Relaxed structures: Cmc21 Ca3Ti2O7(110) on Fdd2 PdF4(100)

1 cell of Ca3Ti2O7(110) on 2 of PdF4(100), with [001] along [01-1]; the film is strained by +1.1% and −4.7% in the plane and +2.0% along its normal. The learned potential PET-MAD placed the film on the substrate, for up to three pairs of terminations. DFT then relaxed up to 6 Å on each side of the interface, with the rest of the substrate held and the rest of the film rigid, and the same atoms of each slab alone.

The interface (24 Ca, 80 F, 56 O, 20 Pd and 16 Ti atoms), relaxed in r2SCAN+rVV10:
196
Lattice="5.4834 0 0 -0.2075 9.6143 0 0 0 60.48" pbc="T T F"
F 3.426 1.442 7.79
F 0.581 6.25 7.79
F 4.721 3.71 8.132
F 1.876 8.517 8.132
Pd 4.273 2.283 9.198
Pd 1.428 7.09 9.198
F 2.721 3.004 9.87
F -0.124 7.811 9.87
F 4.053 0.612 10.294
F 1.208 5.419 10.294
F 1.327 0.597 10.453
F 3.965 5.405 10.453
F 5.388 3.046 10.648
F 2.543 7.854 10.648
Pd 2.699 0.014 11.547
Pd 5.337 4.822 11.547
F 2.749 1.612 12.475
F -0.097 6.419 12.475
F 1.337 4.039 12.655
F 3.975 8.846 12.655
F 0.018 1.573 12.807
F 4.069 4.036 12.796
F 2.656 6.38 12.807
F 1.224 8.843 12.796
Pd 5.441 0.071 13.868
Pd 2.596 4.879 13.868
F 4.078 0.738 14.93
F 2.622 3.173 14.929
F 1.232 5.545 14.93
F 5.26 7.98 14.929
F 1.303 0.769 15.083
F 5.397 3.142 15.082
F 3.941 5.576 15.083
F 2.551 7.949 15.082
Pd 1.277 2.475 16.143
Pd 3.915 7.282 16.143
F 2.759 1.631 17.204
F 1.348 3.991 17.205
F -0.086 6.439 17.204
F 3.986 8.798 17.205
F 0.018 1.631 17.358
F 4.09 3.991 17.357
F 2.656 6.439 17.358
F 1.244 8.798 17.357
Pd 4.018 2.475 18.418
Pd 1.173 7.282 18.418
F 4.045 0.769 19.479
F 2.655 3.142 19.48
F 1.199 5.576 19.479
F 5.293 7.949 19.48
F 1.336 0.738 19.631
F 5.364 3.173 19.633
F 3.974 5.545 19.631
F 2.518 7.98 19.633
Pd 2.699 0.071 20.693
Pd 5.337 4.879 20.693
F 2.771 1.587 21.755
F 1.337 4.035 21.754
F -0.075 6.394 21.755
F 3.975 8.842 21.754
F 0.029 1.587 21.906
F 4.078 4.035 21.908
F 2.667 6.394 21.906
F 1.233 8.842 21.908
Pd 5.441 0.071 22.968
Pd 2.596 4.879 22.968
F 4.078 0.738 24.03
F 2.622 3.173 24.029
F 1.232 5.545 24.03
F 5.26 7.98 24.029
F 1.303 0.769 24.183
F 5.397 3.142 24.181
F 3.941 5.576 24.183
F 2.551 7.949 24.181
Pd 3.909 7.282 25.223
Pd 1.259 2.472 25.271
F -0.075 6.469 26.235
F 1.265 3.98 26.338
F 3.891 8.809 26.262
F 0.986 8.933 26.321
F 2.623 6.523 26.407
F 2.649 1.589 26.531
F 5.437 1.642 26.495
F 3.92 3.811 26.451
Pd 1.106 7.48 27.45
Pd 4.021 2.418 27.655
F 4.278 5.694 28.316
F 2.331 8.786 28.372
F 1.443 5.722 28.465
F 5.094 8.273 28.601
F -0.038 3.232 28.719
F 2.674 3.02 28.842
F 4.288 1.08 29.217
Pd 0.034 5.044 29.573
Pd 3.587 8.861 29.847
F 3.08 7.1 30.297
F 0.284 6.678 30.432
F 3.995 4.448 30.669
F 2.457 0.312 31.016
O 1.157 4.327 31.067
Ca 2.692 2.488 31.277
F 4.498 8.867 31.618
O 4.88 2.314 32.125
Ca 2.521 5.984 32.156
Ti 5.23 4.035 32.39
O 4.837 6.016 32.547
O 1.435 7.889 32.451
O 3.474 4.139 33.317
Ti -0.076 7.678 33.289
Ca 2.75 9.333 33.449
O 2.285 1.814 33.744
O 0.757 4 33.881
O 4.975 9.283 34.149
Ca 0.013 1.788 34.299
O 3.508 7.147 34.263
Ti 2.497 3.379 34.753
O 0.721 6.932 34.802
Ca 4.88 5.209 35.359
O 2.529 5.061 35.731
O 4.001 2.81 35.81
Ti 2.413 7.015 35.786
O 2.225 8.898 35.862
O 1.274 2.7 36.229
Ca -0.173 8.523 36.279
Ca 2.73 1.124 37.054
O 3.888 6.927 37.091
O 5.072 0.813 37.327
Ti 5.274 2.692 37.428
O 1.19 6.845 37.408
O 5.231 4.603 37.53
Ca 2.252 4.495 38.003
Ti 5.187 6.278 38.509
O 3.653 2.701 38.704
O 0.909 2.626 39.005
Ca 2.583 7.797 39.004
O 2.348 0.345 39.196
O 4.983 7.933 39.382
Ca 5.458 0.493 39.583
O 3.598 5.657 39.574
O 0.859 5.596 39.877
Ti 2.54 1.996 40.084
Ca 5.008 3.791 40.587
O 2.494 3.677 41.047
O 4.03 1.448 41.161
Ti 2.472 5.589 41.17
O 2.255 7.467 41.257
O 1.28 1.331 41.522
Ca -0.124 7.165 41.535
O 3.946 5.553 42.373
Ca 2.544 9.363 42.361
O 4.894 9.046 42.633
Ti 5.304 1.311 42.735
O 1.22 5.464 42.714
O 5.261 3.222 42.837
Ca 2.282 3.114 43.31
Ti 5.217 4.897 43.815
O 3.682 1.32 44.011
O 0.939 1.244 44.312
Ca 2.613 6.415 44.311
O 2.17 8.578 44.503
O 5.013 6.552 44.689
O 3.628 4.276 44.881
Ca 5.28 8.726 44.89
O 0.889 4.215 45.183
Ti 2.57 0.615 45.391
Ca 5.037 2.41 45.893
O 2.524 2.296 46.354
O 4.06 0.067 46.468
Ti 2.501 4.208 46.477
O 2.285 6.086 46.564
Ca -0.094 5.784 46.842
O 1.102 9.564 46.829
O 3.954 4.173 47.714
Ca 2.548 7.958 47.736
O 4.879 7.621 47.937
Ti 5.155 9.523 48.038
O 5.336 1.83 48.11
O 1.235 4.146 48.067
Ca 2.318 1.688 48.549
Ti 5.292 3.459 49.126
O 3.512 9.551 49.275
O 0.815 9.363 49.511
Ca 2.635 4.889 49.876
O 3.655 2.739 50.115
O 2.198 7.128 50.094
Ca -0.11 7.242 50.093
O 4.997 5.07 50.198
O 0.95 2.78 50.429
Ti 2.704 8.819 50.746
Ca 0.023 0.835 51.279
O 4.2 8.43 51.611
O 2.237 0.657 51.81
Ti 2.909 2.474 51.784
O 2.338 4.143 52.225
Ca 0.091 4.168 52.167
O 4.452 2.327 52.663

The strained slab of Cmc21 Ca3Ti2O7(110) alone (24 Ca, 56 O and 16 Ti atoms), relaxed in r2SCAN+rVV10:
96
Lattice="5.4834 0 0 -0.2075 9.6143 0 0 0 34.56" pbc="T T F"
O 1.555 4.6 6.569
O 4.952 2.759 7.017
Ca 2.704 2.765 7.054
O 4.781 6.239 7.431
Ti 0.016 4.431 7.454
O 1.456 8.087 7.612
Ca 2.57 6.07 7.995
Ti -0.046 7.703 8.47
O 3.584 4.15 8.798
O 2.218 1.82 9.022
O 0.81 4.153 9.105
O 4.892 9.384 9.123
Ca 2.563 9.282 9.153
Ca 5.34 2.008 9.345
O 3.58 7.177 9.75
O 0.795 6.968 9.931
Ti 2.475 3.424 10.108
Ca 4.91 5.213 10.665
O 3.924 2.753 11.142
O 2.461 5.064 11.114
Ti 2.414 6.991 11.211
O 2.093 8.892 11.309
O 1.166 2.704 11.511
Ca 5.229 8.543 11.483
Ca 2.617 1.144 12.418
O 3.848 6.956 12.446
O 4.998 0.783 12.651
O 1.115 6.815 12.732
Ti 5.2 2.662 12.752
O 5.157 4.573 12.855
Ca 2.177 4.465 13.328
Ti 5.112 6.248 13.833
O 3.578 2.671 14.029
O 0.835 2.595 14.33
Ca 2.509 7.766 14.328
O 2.273 0.315 14.521
O 4.908 7.903 14.707
Ca 5.383 0.463 14.907
O 3.524 5.627 14.898
O 0.785 5.566 15.201
Ti 2.465 1.966 15.409
Ca 4.933 3.761 15.911
O 2.42 3.647 16.372
O 3.955 1.418 16.486
Ti 2.397 5.559 16.495
O 2.18 7.437 16.582
O 1.206 1.301 16.847
Ca 5.285 7.135 16.86
O 3.872 5.523 17.697
Ca 2.469 9.333 17.686
O 1.145 5.434 18.039
O 4.82 9.016 17.958
Ti 5.23 1.281 18.059
O 5.187 3.191 18.162
Ca 2.207 3.084 18.634
Ti 5.142 4.867 19.14
O 3.608 1.29 19.336
O 0.864 1.214 19.637
Ca 2.539 6.385 19.635
O 2.095 8.548 19.828
O 4.938 6.521 20.014
O 3.554 4.246 20.205
Ca 5.205 8.696 20.214
O 0.814 4.184 20.508
Ti 2.495 0.585 20.715
Ca 4.963 2.38 21.218
O 2.45 2.265 21.679
O 3.985 0.037 21.792
Ti 2.427 4.178 21.802
O 2.21 6.056 21.888
Ca 5.315 5.753 22.166
O 1.028 9.534 22.154
O 3.88 4.143 23.038
Ca 2.473 7.928 23.06
O 4.804 7.591 23.262
O 5.262 1.8 23.435
O 1.16 4.116 23.391
Ti 5.081 9.492 23.362
Ca 2.244 1.658 23.874
Ti 5.217 3.429 24.45
O 3.438 9.521 24.599
O 0.74 9.333 24.836
Ca 2.56 4.859 25.2
O 3.581 2.709 25.44
O 2.123 7.098 25.418
Ca 5.298 7.212 25.418
O 4.922 5.04 25.523
O 0.875 2.75 25.753
Ti 2.629 8.789 26.07
Ca 5.432 0.805 26.604
O 4.126 8.4 26.936
O 2.163 0.627 27.134
Ti 2.834 2.444 27.109
Ca 0.017 4.137 27.492
O 2.263 4.113 27.55
O 4.378 2.297 27.988
